Relaxed structures: Fm-3m MgO(100) on I41/a ZrGeO4(112)

5 cells of MgO(100) on 1 of ZrGeO4(112), with [031] along [11-1]; the film is strained by +4.1% and −4.8% in the plane and +0.5% along its normal. The learned potential PET-MAD placed the film on the substrate, for up to three pairs of terminations. DFT then relaxed up to 6 Å on each side of the interface, with the rest of the substrate held and the rest of the film rigid, and the same atoms of each slab alone.

The interface (14 Ge, 45 Mg, 101 O and 14 Zr atoms), relaxed in r2SCAN+rVV10:
174
Lattice="6.3002 0 0 0 6.8852 0 0 0 51.2" pbc="T T F"
O 2.781 5.825 6.619
O 4.797 3.3 6.885
O 2.564 1.797 7.073
O 5.276 0.251 7.238
Ge 4.366 1.778 7.612
O 0.514 4.761 7.581
Zr 4.368 5.178 7.66
Zr 1.405 6.76 7.733
Ge 1.464 3.248 7.819
O 0.6 1.878 8.47
O 2.828 3.955 8.644
O 3.119 6.642 8.904
O 4.497 2.036 9.407
O 4.802 4.833 9.78
O 0.571 6.582 9.761
O 0.93 3.618 10.398
Ge 3.18 0.02 10.635
Zr 6.295 1.692 10.559
Zr 3.206 3.439 10.626
Ge 0.026 5.118 10.604
O 2.242 1.506 10.803
O 4.744 0.342 11.391
O 2.653 5.379 11.356
O 4.983 3.117 11.739
O 0.144 5.487 12.333
O 0.373 1.398 12.685
O 2.476 3.233 12.731
O 2.829 0.21 13.273
Zr 5.076 0 13.476
Ge 1.926 1.721 13.476
Ge 5.076 3.443 13.476
Zr 1.926 5.164 13.476
O 4.172 4.954 13.68
O 4.526 1.931 14.221
O 0.329 3.766 14.268
O 0.558 6.562 14.619
O 2.025 2.045 15.216
O 2.254 4.841 15.568
O 4.357 6.675 15.614
O 4.71 3.652 16.156
Ge 0.657 0 16.359
Zr 3.807 1.721 16.359
Zr 0.657 3.443 16.359
Ge 3.807 5.164 16.359
O 6.053 1.512 16.563
O 0.107 5.374 17.104
O 2.21 0.323 17.151
O 2.439 3.119 17.503
O 3.906 5.487 18.1
O 4.135 1.398 18.451
O 6.238 3.233 18.498
O 0.291 0.21 19.039
Zr 2.538 0 19.243
Ge 5.688 1.721 19.243
Ge 2.538 3.443 19.243
Zr 5.688 5.164 19.243
O 1.635 4.954 19.446
O 1.988 1.931 19.988
O 4.091 3.766 20.034
O 4.32 6.562 20.386
O 5.777 2.029 20.975
O 6.008 4.868 21.335
O 1.811 6.654 21.426
O 2.225 3.666 21.88
Ge 4.45 0.064 22.122
Zr 1.268 1.728 22.089
Zr 4.455 3.503 22.144
Ge 1.273 5.125 22.133
O 3.55 1.568 22.321
O 5.958 0.351 23
O 3.861 5.549 23.023
O 6.255 3.118 23.214
O 1.262 5.17 23.905
O 1.689 1.29 24.077
O 3.899 3.373 24.197
Ge 3.026 2.044 24.913
Ge 0.281 3.733 24.882
Zr 0.007 0.269 25.152
Zr 3.2 5.334 25.186
O 3.993 0.623 25.39
O 5.465 5.044 25.493
O 6.141 2.228 25.725
O 2.065 3.465 25.704
O 1.622 6.365 25.899
O 3.391 5.441 27.389
O 5.846 0.102 27.558
Mg 3.965 0.824 27.665
Mg 0.162 2.189 27.744
Mg 5.256 4.817 27.683
O 2.071 1.445 27.831
O 4.528 2.826 27.827
Mg 2.629 3.45 27.8
Mg 1.446 6.247 27.813
O 0.794 4.214 27.912
O 3.951 0.698 29.847
Mg 5.838 0.065 29.863
Mg 2.066 1.438 29.87
O 0.156 2.102 29.896
Mg 4.572 2.819 29.863
O 2.692 3.535 29.919
Mg 0.782 4.19 29.903
O 5.193 4.919 29.871
Mg 3.328 5.56 29.946
O 1.446 6.26 29.869
O 5.84 0.057 31.992
Mg 3.953 0.75 31.99
O 2.063 1.433 31.989
Mg 0.166 2.119 31.987
O 4.578 2.811 31.99
Mg 2.686 3.497 31.998
O 0.793 4.194 31.997
Mg 5.208 4.882 31.998
O 3.316 5.572 32.01
Mg 1.426 6.262 32
Mg 5.838 0.059 34.102
O 3.948 0.747 34.102
Mg 2.058 1.436 34.102
O 0.168 2.124 34.102
Mg 4.578 2.813 34.102
O 2.688 3.501 34.102
Mg 0.798 4.19 34.102
O 5.208 4.878 34.102
Mg 3.318 5.567 34.102
O 1.428 6.255 34.102
O 5.838 0.059 36.205
Mg 3.948 0.747 36.205
O 2.058 1.436 36.205
Mg 0.168 2.124 36.205
O 4.578 2.813 36.205
Mg 2.688 3.501 36.205
O 0.798 4.19 36.205
Mg 5.208 4.878 36.205
O 3.318 5.567 36.205
Mg 1.428 6.255 36.205
Mg 5.838 0.059 38.307
O 3.948 0.747 38.307
Mg 2.058 1.436 38.307
O 0.168 2.124 38.307
Mg 4.578 2.813 38.307
O 2.688 3.501 38.307
Mg 0.798 4.19 38.307
O 5.208 4.878 38.307
Mg 3.318 5.567 38.307
O 1.428 6.255 38.307
O 5.836 0.058 40.395
Mg 3.946 0.746 40.411
O 2.056 1.435 40.395
Mg 0.166 2.123 40.411
O 4.576 2.812 40.395
Mg 2.686 3.5 40.411
O 0.796 4.189 40.395
Mg 5.206 4.877 40.411
O 3.316 5.566 40.395
Mg 1.426 6.254 40.411
Mg 5.835 0.06 42.51
O 3.944 0.745 42.492
Mg 2.055 1.438 42.51
O 0.164 2.122 42.492
Mg 4.575 2.815 42.51
O 2.684 3.499 42.492
Mg 0.795 4.192 42.51
O 5.204 4.876 42.492
Mg 3.315 5.569 42.51
O 1.424 6.253 42.492
O 5.834 0.056 44.618
Mg 3.945 0.746 44.602
O 2.054 1.433 44.618
Mg 0.164 2.123 44.602
O 4.574 2.81 44.618
Mg 2.684 3.5 44.602
O 0.794 4.187 44.618
Mg 5.205 4.877 44.602
O 3.314 5.564 44.618
Mg 1.424 6.254 44.602

The strained slab of Fm-3m MgO(100) alone (45 Mg and 45 O atoms), relaxed in r2SCAN+rVV10:
90
Lattice="6.3002 0 0 0 6.8852 0 0 0 30.24" pbc="T T F"
O 5.844 0.041 6.675
Mg 3.954 0.729 6.716
O 2.063 1.418 6.675
Mg 0.173 2.106 6.716
O 4.584 2.795 6.675
Mg 2.693 3.483 6.716
O 0.803 4.172 6.675
Mg 5.213 4.86 6.716
O 3.324 5.549 6.675
Mg 1.433 6.237 6.716
Mg 5.844 0.041 8.801
O 3.954 0.729 8.808
Mg 2.064 1.418 8.801
O 0.174 2.106 8.808
Mg 4.584 2.795 8.801
O 2.694 3.483 8.808
Mg 0.804 4.172 8.801
O 5.214 4.86 8.808
Mg 3.324 5.549 8.801
O 1.434 6.237 8.808
O 5.844 0.041 10.911
Mg 3.954 0.729 10.912
O 2.064 1.418 10.911
Mg 0.174 2.106 10.912
O 4.584 2.795 10.911
Mg 2.694 3.484 10.912
O 0.804 4.172 10.911
Mg 5.214 4.861 10.912
O 3.324 5.549 10.911
Mg 1.434 6.237 10.912
Mg 5.844 0.041 13.018
O 3.954 0.73 13.018
Mg 2.064 1.418 13.018
O 0.174 2.107 13.018
Mg 4.584 2.795 13.018
O 2.694 3.484 13.018
Mg 0.804 4.172 13.018
O 5.214 4.861 13.018
Mg 3.324 5.549 13.018
O 1.434 6.238 13.018
O 5.844 0.041 15.12
Mg 3.954 0.73 15.12
O 2.064 1.418 15.12
Mg 0.174 2.107 15.12
O 4.584 2.795 15.12
Mg 2.694 3.484 15.12
O 0.804 4.172 15.12
Mg 5.214 4.861 15.12
O 3.324 5.549 15.12
Mg 1.434 6.238 15.12
Mg 5.844 0.041 17.223
O 3.954 0.73 17.223
Mg 2.064 1.418 17.223
O 0.174 2.107 17.223
Mg 4.584 2.795 17.223
O 2.694 3.484 17.223
Mg 0.804 4.172 17.223
O 5.214 4.861 17.223
Mg 3.324 5.549 17.223
O 1.434 6.238 17.223
O 5.842 0.04 19.31
Mg 3.952 0.728 19.327
O 2.062 1.417 19.31
Mg 0.172 2.105 19.327
O 4.582 2.794 19.31
Mg 2.692 3.482 19.327
O 0.802 4.171 19.31
Mg 5.212 4.859 19.327
O 3.322 5.548 19.31
Mg 1.432 6.236 19.327
Mg 5.842 0.043 21.426
O 3.95 0.727 21.407
Mg 2.062 1.42 21.426
O 0.17 2.104 21.407
Mg 4.582 2.797 21.426
O 2.69 3.481 21.407
Mg 0.802 4.174 21.426
O 5.21 4.858 21.407
Mg 3.322 5.551 21.426
O 1.43 6.235 21.407
O 5.841 0.038 23.534
Mg 3.951 0.728 23.518
O 2.061 1.416 23.534
Mg 0.171 2.105 23.518
O 4.58 2.793 23.534
Mg 2.691 3.482 23.518
O 0.8 4.17 23.534
Mg 5.211 4.859 23.518
O 3.321 5.547 23.534
Mg 1.431 6.236 23.518
